Relaxed structures from a DFT study of a free-standing (110) film of 4 cation layers cut from tetragonal (P42/nmc) HfO2; indexed on a 3.6 × 3.6 × 5.2 Å cell, in-plane lattice relaxed, with areas as cut, bare

They can include metastable forms, forms that only their symmetry keeps from distorting, and reference structures, such as a clean host or a free molecule. Many lattices were held, and may come from another functional. Learned potentials proposed many of the starting structures, and made any amorphous part.

A film (8 Hf and 16 O atoms), relaxed in r2SCAN+rVV10 with its symmetry held with the lattice free:
24
Lattice="4.9638 0 0 0 5.034 0 0 0 23.8" pbc="T T F"
O 1.253 1.284 7.022
O 3.711 3.75 7.022
Hf 2.482 0 7.935
Hf 0 2.517 8.072
O 3.76 1.085 9.028
O 1.203 3.949 9.028
O 1.185 1.477 9.555
O 3.779 3.557 9.555
Hf 0 0 10.54
Hf 2.482 2.517 10.694
O 1.241 0.983 11.9
O 3.723 1.44 11.9
O 1.241 3.594 11.9
O 3.723 4.051 11.9
Hf 0 2.517 13.106
Hf 2.482 0 13.26
O 1.297 1.477 14.245
O 3.666 3.557 14.245
O 3.685 1.085 14.772
O 1.279 3.949 14.772
Hf 2.482 2.517 15.728
Hf 0 0 15.865
O 1.229 1.284 16.778
O 3.735 3.75 16.778
